Relaxed structures: PdTl2F6

In PdTl2F6, one Tl atom in 8 was replaced by Ge, In or Sn. All runs used one cell of 36 atoms, in which the atoms and the lattice relaxed.

PdTl2F6 (Fm-3m), relaxed in PBEsol:
{"group": "Fm-3m", "cell": {"a": 8.53}, "sites": [["F", "24e", 0, 0, 0.2247], ["Pd", "4a", 0, 0, 0], ["Tl", "8c", 0.25, 0.25, 0.25]]}

Ge substituting for Tl in PdTl2F6 (Fm-3m), 1 in 8, spin-polarized, relaxed in PBEsol (doubtful: the result may have an error that comes from the set-up or the analysis):
36
Lattice="0.1011 -8.5757 -0.0995 -8.5798 0.1011 0.0993 0.0993 -0.0995 -8.577" pbc="T T T"
F 0.169 -6.71 -8.618
Pd -8.299 -8.531 -8.535
F -2.265 -4.57 -8.54
Pd -4.189 -4.42 -8.541
F -6.111 -4.3 -8.549
F -8.257 -1.879 -8.457
F -6.267 -8.31 -8.295
F -4.422 -6.457 -8.33
Ge -5.738 -6.964 -6.974
F 0.146 -8.639 -6.714
F -4.212 -4.331 -6.617
F -4.396 -8.289 -6.468
Tl -1.644 -6.475 -6.477
Tl -6.338 -2.498 -6.388
Tl -2.055 -2.18 -6.409
F -0.01 -4.226 -6.166
F -2.255 -8.55 -4.558
F -4.279 -1.876 -4.482
Pd -4.181 -8.527 -4.428
F -6.105 -8.509 -4.331
F -4.176 -6.605 -4.305
F -1.911 -4.246 -4.253
F 0.004 -2.326 -4.251
F -0.008 -6.159 -4.232
Pd 0 -4.236 -4.243
F -6.658 -4.122 -4.132
Tl -6.332 -6.373 -2.508
F -4.145 -0.112 -2.385
F 0.005 -4.243 -2.333
Tl -2.055 -6.405 -2.188
Tl -6.417 -2.077 -2.089
Tl -2.162 -2.097 -2.103
F -8.235 -8.431 -1.88
F -4.261 -4.445 -1.89
F -4.132 -2.379 -0.096
F -1.857 -0.106 -0.125

In substituting for Tl in PdTl2F6 (Fm-3m), 1 in 8, relaxed in PBEsol:
{"group": "P-43m", "cell": {"a": 8.524}, "sites": [["F", "12i", 0.0256, 0.2504, 0.7496], ["F", "12i", 0.2506, 0.2506, 0.5246], ["In", "1b", 0.5, 0.5, 0.5], ["Pd", "4e", 0.2505, 0.2505, 0.7495], ["Tl", "1a", 0, 0, 0], ["Tl", "3c", 0, 0.5, 0.5], ["Tl", "3d", 0, 0, 0.5]]}

In substituting for Tl in PdTl2F6 (Fm-3m), 1 in 8, relaxed in r2SCAN:
{"group": "P-43m", "cell": {"a": 8.544}, "sites": [["F", "12i", 0.0256, 0.25, 0.75], ["F", "12i", 0.25, 0.25, 0.5253], ["In", "1b", 0.5, 0.5, 0.5], ["Pd", "4e", 0.2501, 0.2501, 0.7499], ["Tl", "1a", 0, 0, 0], ["Tl", "3c", 0, 0.5, 0.5], ["Tl", "3d", 0, 0, 0.5]]}

Sn substituting for Tl in PdTl2F6 (Fm-3m), 1 in 8, spin-polarized, relaxed in PBEsol (doubtful: the result may have an error that comes from the set-up or the analysis):
36
Lattice="0.0279 -8.5141 0.0879 -8.6008 0.0279 -0.0267 -0.0267 0.0879 -8.5064" pbc="T T T"
F -4.303 -2.25 -8.463
Pd -8.555 -8.348 -8.424
F -4.701 -6.144 -8.356
Pd -4.442 -4.19 -8.444
F -6.64 -8.39 -8.335
F -8.432 -6.42 -8.274
F -6.674 -4.338 -8.323
F -2.335 -4.303 -8.31
Sn -6.584 -5.817 -6.824
F -0.08 0.019 -6.578
F -4.726 -4.274 -6.493
Tl -2.155 -2.108 -6.471
Tl -6.417 -1.791 -6.361
Tl -2.299 -6.288 -6.348
F -8.407 -4.353 -6.214
F -4.201 0.005 -6.14
F -1.865 -4.155 -4.357
F -8.458 -2.297 -4.402
Pd -8.552 -4.206 -4.287
F -6.638 -4.29 -4.22
F -4.261 -1.904 -4.222
F -6.153 0.014 -4.225
Pd -4.227 0.012 -4.221
F -2.32 -0.006 -4.2
F -4.174 -6.583 -4.126
F -0.048 -6.141 -4.142
F -0.055 -4.111 -2.361
Tl -6.388 -6.363 -2.33
F -4.263 0.013 -2.305
Tl -6.396 -2.09 -2.123
Tl -2.127 -6.253 -2.015
Tl -2.248 -2.19 -2.021
F -4.255 -4.264 -1.876
F -8.432 -8.32 -1.826
F -0.037 -1.851 -0.102
F -1.842 -8.389 0.027

Sn substituting for Tl in PdTl2F6 (Fm-3m), 1 in 8, spin-polarized, relaxed in r2SCAN (doubtful: the result may have an error that comes from the set-up or the analysis):
36
Lattice="0.0277 -8.5246 0.0646 -8.5891 0.0277 -0.0281 -0.0281 0.0646 -8.5216" pbc="T T T"
Pd -8.546 -8.398 -8.459
Pd -4.427 -4.202 -8.487
F -4.296 -2.259 -8.5
F -6.657 0.082 -8.481
F -4.689 -6.16 -8.395
F -2.315 -4.31 -8.374
F -8.414 -6.469 -8.309
F -6.675 -4.382 -8.315
Sn -6.566 -5.847 -6.841
F -0.049 -0.013 -6.586
F -4.698 -4.296 -6.529
Tl -2.163 -2.141 -6.482
Tl -2.283 -6.315 -6.374
Tl -6.414 -1.83 -6.372
F -8.405 -4.377 -6.221
F -4.23 0.011 -6.167
F -8.488 -2.317 -4.398
Pd -8.543 -4.229 -4.292
F -1.87 -4.212 -4.339
F -2.322 0.025 -4.254
F -4.202 -6.588 -4.175
F -0.019 -6.166 -4.154
F -6.626 -4.273 -4.242
F -4.241 -1.901 -4.249
F -6.157 -0.006 -4.224
Pd -4.231 0.018 -4.248
F -0.039 -4.144 -2.363
Tl -6.387 -6.383 -2.333
F -4.242 0.018 -2.329
Tl -6.376 -2.099 -2.132
Tl -2.136 -6.272 -2.023
Tl -2.209 -2.179 -2.05
F -4.263 -4.254 -1.909
F -8.464 -8.355 -1.85
F -0.036 -1.867 -0.089
F -1.845 -8.42 0.046
